Relaxed crystal structures

Cu2ZnGeSeS3 (Cm), relaxed in r2SCAN:
{"group": "Cm", "cell": {"a": 7.595, "b": 7.541, "c": 6.576, "beta": 125.02}, "sites": [["Cu", "4b", 0, 0.2344, 0], ["Zn", "2a", 0.4944, 0, 0.4787], ["Ge", "2a", 0.9858, 0, 0.4836], ["Se", "2a", 0.3675, 0, 0.7482], ["S", "2a", 0.8721, 0, 0.7349], ["S", "4b", 0.3646, 0.2587, 0.2315]]}
